Relaxed structures from a DFT study of a Si dangling bond (backed by three Si) near the interface of Hf0.5Zr0.5O2/SiO2 on Si(001)

They can include metastable forms and reference structures, such as a clean host or a free molecule. Learned potentials proposed many of the starting structures, and made any amorphous part.

A periodic cell (H7Hf34O260Si244Zr32, charge +1), relaxed in HSE06:
577
Lattice="10.8885 10.8885 0 -10.8885 10.8885 0 1.0861 -0.355 38.0228" pbc="T T T"
O -2.566 8.114 0.226
O -8.034 13.615 0.171
O 2.855 13.615 0.17
O -2.566 19.004 0.23
Si -1.423 9.267 0.268
Si -6.857 14.739 0.294
Si 4.032 14.739 0.293
Si -1.423 20.156 0.269
Si 1.595 1.727 0.423
Si 2.01 7.054 0.378
Si -6.779 9.393 0.436
Si 4.109 9.393 0.437
Si 1.596 12.615 0.422
Si 2.011 17.943 0.378
Si -3.681 6.971 0.503
Si -3.682 17.861 0.506
Si -1.709 3.575 0.624
Si -3.381 12.686 0.583
Si 7.508 12.686 0.582
Si -1.709 14.463 0.626
Si 0.247 8.148 1.55
Si -8.059 10.945 1.63
Si 2.83 10.945 1.63
Si 0.247 19.037 1.551
Si 3.027 5.461 1.724
Si -2.405 10.905 1.72
Si 8.484 10.907 1.72
Si -5.216 13.67 1.667
Si 5.674 13.671 1.666
Si 3.028 16.35 1.723
Si -2.576 5.386 1.81
Si -5.251 8.193 1.753
Si 5.637 8.194 1.756
Si -2.576 16.274 1.811
Si 0.102 2.762 1.86
Si 0.103 13.649 1.86
Si -1.099 6.796 3
Si -9.36 9.536 3.003
Si 1.528 9.535 3.002
Si -6.617 12.27 2.985
Si 4.273 12.271 2.983
Si -1.099 17.686 3
Si 1.558 4.16 3.071
Si -6.547 6.802 3.13
Si 4.34 6.802 3.132
Si -3.854 9.572 3.051
Si 7.035 9.577 3.053
Si 1.561 15.048 3.071
Si -1.106 1.295 3.197
Si -3.964 4.11 3.164
Si -1.105 12.181 3.196
Si -3.965 14.997 3.164
Si -2.541 2.712 4.441
Si 0.212 5.491 4.444
Si -7.977 8.192 4.387
Si -2.482 8.167 4.372
Si 2.909 8.193 4.389
Si -5.258 10.918 4.386
Si 5.63 10.923 4.389
Si -7.962 13.631 4.38
Si -2.54 13.598 4.438
Si 2.93 13.631 4.38
Si 0.214 16.379 4.442
Si -2.484 19.056 4.372
Si -5.246 5.47 4.54
Si 5.641 5.469 4.54
Si -10.634 10.838 4.498
Si 0.257 10.837 4.498
Si -1.159 4.096 5.775
Si 4.247 4.085 5.805
Si -3.832 6.839 5.804
Si 1.563 6.848 5.784
Si 7.056 6.839 5.803
Si -6.605 9.546 5.76
Si -1.153 9.498 5.797
Si 4.285 9.547 5.758
Si -9.286 12.264 5.787
Si -3.909 12.254 5.78
Si 1.607 12.261 5.786
Si 6.979 12.263 5.788
Si -1.156 14.982 5.771
Si 4.251 14.973 5.806
Si 1.567 17.737 5.782
Si -1.156 20.39 5.796
Si 0.209 2.732 7.132
Si 2.906 5.476 7.138
Si -5.229 8.194 7.136
Si 5.659 8.196 7.133
Si -2.525 10.89 7.112
Si 8.358 10.89 7.114
Si -5.254 13.621 7.138
Si 0.215 13.619 7.127
Si 2.908 16.361 7.136
Si -2.499 5.455 7.168
Si 0.202 8.163 7.172
Si -7.941 10.909 7.157
Si 2.955 10.909 7.158
Si 5.636 13.632 7.152
Si -2.497 16.339 7.159
Si 0.2 19.048 7.162
Si -1.181 1.37 8.472
Si -3.889 4.102 8.515
Si 1.554 4.121 8.49
Si -6.596 6.814 8.487
Si -1.15 6.809 8.545
Si 4.293 6.816 8.486
Si -9.327 9.536 8.491
Si 1.578 9.53 8.496
Si -3.864 9.552 8.498
Si 7.022 9.55 8.5
Si -6.582 12.273 8.52
Si -1.168 12.252 8.469
Si 4.314 12.269 8.525
Si -3.89 14.974 8.492
Si 1.56 15.003 8.489
Si -1.149 17.696 8.534
Si 2.948 2.79 9.836
Si -7.954 8.175 9.844
Si 0.183 10.878 9.82
Si 11.042 10.869 9.822
Si -2.534 13.602 9.843
Si 2.953 13.674 9.835
Si 0.207 5.447 9.894
Si -5.249 5.472 9.885
Si 5.649 5.455 9.852
Si -2.524 8.196 9.885
Si 2.955 8.184 9.861
Si 8.357 8.176 9.873
Si -5.196 10.92 9.862
Si 5.692 10.914 9.872
Si 8.344 13.602 9.862
Si 0.204 16.327 9.881
Si 1.527 1.402 11.06
Si 1.567 12.271 11.077
Si -1.217 4.1 11.203
Si 1.589 6.823 11.221
Si 6.983 6.818 11.221
Si -3.899 6.852 11.248
Si 4.357 9.536 11.202
Si -6.566 9.552 11.168
Si -1.205 14.972 11.198
Si 1.576 17.706 11.213
Si 4.312 4.121 11.258
Si -1.159 9.541 11.254
Si 9.69 9.54 11.256
Si 7.023 12.249 11.291
Si -3.859 12.255 11.271
Si 4.316 14.99 11.273
Si 0.157 2.665 12.444
Si -7.97 10.965 12.374
Si 2.971 10.976 12.405
Si 0.174 13.543 12.433
Si -2.561 5.472 12.596
Si 2.974 5.525 12.611
Si 0.233 8.181 12.584
Si 5.682 8.182 12.638
Si -5.191 13.649 12.629
Si -2.557 16.349 12.572
Si 2.945 16.384 12.595
Si 0.191 19.048 12.561
Si -5.281 8.23 12.669
Si 8.322 10.846 12.7
Si -2.52 10.88 12.666
Si 5.674 13.617 12.666
Si 1.548 4.036 13.702
Si -9.26 9.591 13.728
Si 1.524 14.923 13.719
Si 1.677 9.609 13.753
Si -1.127 6.8 13.931
Si -6.613 12.233 13.857
Si -1.088 12.218 13.941
Si 4.278 12.202 13.937
Si 9.778 12.204 13.929
Si -1.17 17.699 13.931
Si -3.876 15.018 14.036
Si 7.013 15 14.04
Si 4.257 6.928 14.059
Si 4.236 17.757 14.057
Si -3.754 9.484 14.158
Si 7.004 9.476 14.159
Si -5.846 10.236 14.774
Si 2.611 2.507 15.081
Si 0.067 5.16 15.08
Si 2.624 13.407 15.081
Si 0.038 16.068 15.069
Si 0.547 0.173 15.17
Si -2.16 2.956 15.206
Si -7.688 8.685 15.189
Si 3.285 8.782 15.23
Si 5.103 10.406 15.239
Si 0.571 11.07 15.176
Si -2.169 13.854 15.198
Si -5.03 5.75 15.336
Si 5.852 5.772 15.33
Si -2.6 7.792 15.492
Si 8.243 7.845 15.477
O 1.566 1.374 15.59
O 1.565 12.284 15.611
O -1.039 4.074 15.663
O -1.056 14.974 15.665
O -3.829 6.772 15.756
O 7.064 6.765 15.777
H 0.846 5.789 16.166
H 0.825 16.699 16.151
O 3.055 3.297 16.418
O 3.05 14.22 16.417
O -2.723 13.085 16.526
O 8.181 13.081 16.537
O 0.327 10.247 16.573
H 5.384 10.835 16.638
O 0.324 21.136 16.572
O 5.12 5.402 16.734
O -8.368 8.692 16.692
O 2.505 8.664 16.696
O 5.12 16.316 16.745
O -1.961 8.082 16.97
O -1.964 18.991 16.953
Si 1.305 9.374 17.553
Si 1.296 20.266 17.556
O -4.411 14.444 17.91
O 6.489 14.466 17.887
Si 2.59 3.378 17.973
O -0.827 5.926 18.003
Si -3.025 13.616 18.029
Si 7.863 13.624 18.031
Si 2.586 14.281 17.968
O -0.847 16.818 17.995
O 1.074 3.986 18.081
Si 5.318 4.653 18.145
O 1.07 14.893 18.081
Si 5.318 15.547 18.149
Si -1.075 7.511 18.225
O 0.357 8.257 18.232
Si -1.09 18.405 18.204
O 0.358 19.133 18.212
O -1.658 3.496 18.498
O -1.661 14.381 18.492
O 3.829 4.206 18.634
O -8.227 12.787 18.586
O 2.653 12.802 18.583
O 3.83 15.1 18.637
Si -0.376 4.505 18.662
O -8.911 10.27 18.711
O 1.983 10.276 18.705
Si -0.385 15.401 18.654
O -3.426 12.407 18.992
O 7.445 12.431 19.007
O -4.949 5.577 19.322
O 5.936 5.577 19.316
Si 2.066 11.661 19.549
O -1.854 7.758 19.645
Si -8.822 11.655 19.559
O -1.855 18.658 19.633
O 0.562 1.259 19.924
O 0.558 12.146 19.919
O -4.241 10.104 20.002
O 6.646 10.113 20.002
O -0.158 4.747 20.23
O -0.17 15.642 20.224
Si -3.364 11.456 20.288
Si 7.521 11.464 20.289
O -1.771 11.156 20.47
O 9.116 11.167 20.459
Si -4.508 5.224 20.845
Si -4.511 16.112 20.839
O -7.95 11.494 20.896
O 2.937 11.504 20.89
Si -0.51 1.04 21.089
O -3.06 4.58 21.112
Si -0.508 11.926 21.088
O -3.064 15.467 21.108
Si -1.676 8.016 21.245
Si -1.677 18.906 21.235
Hf -4.889 8.829 21.345
Hf 5.998 8.831 21.337
O -4.519 6.7 21.529
O 6.366 6.7 21.524
O -5.603 15.079 21.478
O 5.288 15.079 21.483
O -0.495 8.968 21.6
O -0.496 19.856 21.595
O 3.263 5.785 21.72
O -3.818 12.121 21.675
O 7.076 12.122 21.682
O 3.265 16.675 21.719
Zr -1.164 15.377 21.849
O -0.858 2.43 21.915
Zr -1.161 4.49 21.854
O -6.736 8.262 21.928
O 4.153 8.261 21.93
O -0.858 13.317 21.912
O 7.869 8.601 22.042
O -1.552 6.614 22.101
O -3.017 8.601 22.051
O -1.556 17.503 22.09
O 2.865 3.172 22.211
Si 3.898 4.394 22.247
O 1.563 7.713 22.2
O 2.864 14.064 22.211
Si 3.899 15.284 22.248
O 1.563 18.602 22.198
Si 3.029 7.211 22.425
O 0.133 11.185 22.379
O 11.015 11.184 22.38
Si 3.029 18.101 22.425
O -5.464 10.286 22.627
O 5.427 10.285 22.626
Hf -7.743 11.956 22.816
Hf 3.143 11.958 22.808
O 0.4 4.809 23.189
Zr 0.7 9.248 23.161
O 0.398 15.698 23.186
Zr 0.697 20.135 23.159
O -8.3 9.992 23.314
O 2.591 9.994 23.312
Zr -3.297 6.665 23.376
Zr -3.298 17.555 23.369
Hf -4.301 11.769 23.576
Hf 6.586 11.768 23.578
O -5.996 12.842 23.614
O 4.89 12.839 23.613
O 1.589 1.843 23.758
O 1.59 12.733 23.757
O 3.848 4.621 23.901
O -4.416 5.047 23.872
O 3.848 15.51 23.901
O -4.416 15.936 23.869
Hf -0.451 1.571 23.989
O -2.028 4.899 23.974
Hf -0.451 12.46 23.986
O -2.476 12.895 24.039
O 8.413 12.894 24.044
O -2.029 15.789 23.97
O 3.353 7.23 24.094
O -5.005 7.638 24.097
O 5.884 7.638 24.096
O 3.352 18.12 24.094
Hf 1.851 3.85 24.226
Zr -6.447 9.226 24.179
Zr 4.442 9.226 24.177
Hf 1.85 14.739 24.224
O 0.587 7.851 24.719
O 0.585 18.74 24.717
Zr -0.457 6.045 24.789
O -2.158 7.468 24.839
O -0.254 10.659 24.797
O 10.634 10.658 24.798
Zr -0.458 16.933 24.786
O -2.159 18.357 24.834
O -4.647 10.187 24.945
O 6.241 10.185 24.946
Hf 5.044 5.95 25.041
Hf 5.043 16.838 25.043
O -7.177 11.236 25.119
O 3.712 11.235 25.123
Zr -3.378 14.532 25.073
Zr 7.51 14.531 25.076
O 0.118 3.088 25.31
O 0.116 13.977 25.308
O 1.392 5.501 25.501
O 1.391 16.39 25.499
O -4.31 12.601 25.571
O 6.576 12.601 25.572
Zr -6.346 13.108 25.777
Zr 4.539 13.106 25.775
O 2.709 3.028 25.948
O 2.707 13.919 25.948
O -5.3 14.935 25.979
O 5.587 14.934 25.982
Hf 2.154 7.338 26.071
O -7.184 8.791 26.083
O 3.705 8.791 26.083
Hf 2.152 18.226 26.07
O -4.181 6.289 26.378
O 6.707 6.289 26.378
O 3.765 6.063 26.57
O -2.26 9.769 26.589
O 8.627 9.77 26.588
O 3.763 16.953 26.57
O -1.095 6.014 26.664
O -1.096 16.903 26.661
Hf -2.58 7.597 26.848
Hf 8.308 7.597 26.844
Hf -0.351 10.46 26.845
Hf 10.536 10.459 26.845
Zr -4.056 10.652 26.819
Zr 6.832 10.652 26.82
O 1.467 0.796 26.926
O 1.273 9.138 26.936
O 1.467 11.685 26.926
O 1.273 20.027 26.936
O -2.9 3.766 26.972
Zr -7.863 10.489 26.975
Zr 3.026 10.489 26.975
O -2.899 14.655 26.971
O -0.946 1.486 27.123
O -0.945 12.375 27.123
Hf 0.931 2.734 27.217
Hf 0.931 13.623 27.215
O -6.176 11.795 27.398
O 4.711 11.798 27.4
O -4.358 8.817 27.629
O 6.53 8.817 27.629
Zr -4.388 4.942 27.953
Zr -4.387 15.83 27.951
O 1.901 6.891 28.111
O -0.923 7.931 28.109
O 1.899 17.779 28.11
O -0.923 18.82 28.107
O -3.613 12.047 28.236
O 7.275 12.047 28.237
O -0.497 3.936 28.268
O -0.497 14.826 28.267
O 2.25 3.777 28.392
O 2.249 14.666 28.392
Hf -2.011 13.412 28.46
Hf 8.877 13.411 28.46
O -5.972 14.562 28.508
O 4.915 14.565 28.512
Zr 3.357 5.487 28.561
O -2.862 6.188 28.607
Zr 3.357 16.376 28.562
O -2.861 17.077 28.605
Hf -0.929 5.877 28.826
Hf -0.929 16.767 28.824
O -5.681 6.416 28.915
O 5.208 6.415 28.915
O -0.271 10.344 28.934
O 10.617 10.344 28.934
O -8.116 9.719 28.953
O 2.772 9.719 28.954
Zr 0.823 8.527 29.056
Zr 0.823 19.416 29.055
Zr -5.279 12.79 29.268
Zr 5.608 12.79 29.268
O 0.916 1.879 29.439
O 0.915 12.768 29.44
Hf -5.108 8.345 29.465
Hf 5.781 8.344 29.465
O -3.591 14.367 29.481
O 7.298 14.367 29.481
O -5.481 10.475 29.701
O 5.408 10.474 29.7
O -7.147 12.402 29.965
O 3.741 12.402 29.966
O 0.184 6.946 30.197
O 0.182 17.836 30.197
Hf 2.358 2.971 30.283
O -1.636 12.771 30.343
O 9.253 12.77 30.344
Hf 2.358 13.86 30.282
O 2.906 5.102 30.447
O 2.904 15.992 30.447
O -3.506 8.223 30.464
O 7.383 8.222 30.465
Hf -7.273 10.373 30.592
Hf 3.617 10.373 30.592
Zr -0.003 11.387 30.66
Zr 10.885 11.386 30.66
O -1.337 4.669 30.83
O -1.337 15.557 30.83
O -6.461 8.491 30.978
O 4.428 8.49 30.978
O 0.896 9.37 30.969
O 0.898 20.259 30.969
O -5.04 13.405 31.331
O 5.849 13.404 31.331
Zr -2.967 14.148 31.487
Zr 7.922 14.147 31.487
O 1.973 0.864 31.681
O 1.062 3.698 31.733
O 1.972 11.752 31.681
O 1.062 14.586 31.734
Si -0.301 4.51 32.047
Si -3.166 8.43 32.026
Si 7.723 8.429 32.026
Si -0.301 15.399 32.047
O 3.508 3.387 32.147
O 3.508 14.277 32.146
O -3.801 4.954 32.178
Hf 0.281 7.873 32.225
O -3.801 15.843 32.179
Hf 0.281 18.762 32.225
O 2.41 7.223 32.342
O -1.706 7.873 32.283
O 2.41 18.112 32.342
O -1.705 18.761 32.284
O -3.41 9.976 32.399
O 7.478 9.976 32.399
O -1 11.019 32.375
O 9.888 11.019 32.375
Zr 2.521 5.194 32.551
Si -6.055 13.499 32.603
Si 4.833 13.499 32.602
Zr 2.521 16.083 32.551
O 0.351 5.825 32.702
O -3.072 12.617 32.722
O 7.817 12.617 32.723
O 0.351 16.714 32.702
O -7.661 9.854 32.773
O 3.227 9.854 32.774
O -4.363 7.618 32.857
O 6.525 7.617 32.858
O 4.754 5.976 33.05
Hf -6.816 7.97 33.038
Hf 4.073 7.969 33.038
Si -2.472 11.157 33.017
Si 8.417 11.156 33.017
O -6.62 12.02 32.984
O 4.268 12.02 32.984
O 4.754 16.865 33.049
Si -8.129 11.376 33.073
Si 2.759 11.376 33.073
O -1.096 3.606 33.171
Si -4.49 5.969 33.193
Si 6.398 5.969 33.195
O -1.096 14.496 33.172
O -5.458 14.214 33.941
O 5.431 14.214 33.94
O 0.308 8.721 34.021
O 0.308 19.61 34.021
O 1.936 0.793 34.393
O 1.936 11.681 34.393
O 2.449 5.242 34.508
O 2.449 16.13 34.508
O -3.683 5.859 34.606
O -2.627 10.974 34.639
O 8.262 10.973 34.639
O -3.684 16.747 34.608
Si -0.886 3.448 34.825
Si -0.886 14.337 34.826
O 3.43 7.653 34.902
O 3.43 18.542 34.902
O 0.635 2.89 35.181
O 0.635 13.779 35.182
O -1.612 7.469 35.348
O -1.612 18.357 35.349
O 3.493 2.54 35.433
O -1.244 4.915 35.389
O -2.076 13.403 35.351
O 3.493 13.429 35.433
O 8.813 13.403 35.351
O -1.245 15.803 35.391
Si 1.966 1.953 35.533
Si 2.463 6.495 35.529
Si -0.122 8.151 35.454
Si 1.966 12.842 35.533
Si -5.772 13.692 35.466
Si 5.116 13.692 35.465
Si 2.463 17.384 35.529
Si -0.122 19.039 35.455
Si -2.388 6.068 35.572
O -4.676 12.48 35.612
O 6.213 12.48 35.611
Si -2.389 16.957 35.574
Si -3.066 12.149 35.652
Si 7.822 12.149 35.652
O 0.957 7.011 35.832
O 0.957 17.9 35.832
O -0.08 9.231 36.7
O -5.451 14.692 36.717
O 5.438 14.692 36.716
O -0.081 20.119 36.701
O 1.882 1.258 36.996
O 2.891 5.922 36.99
O 1.882 12.147 36.996
O 2.891 16.811 36.991
O -3.012 6.007 37.071
O -3.012 16.897 37.073
O -2.732 11.697 37.157
O 8.156 11.697 37.157
H -0.141 3.647 37.319
H -5.046 9.613 37.251
H 5.843 9.611 37.251
H -0.142 14.534 37.32
O -6.779 7.91 37.992
O 4.109 7.91 37.993
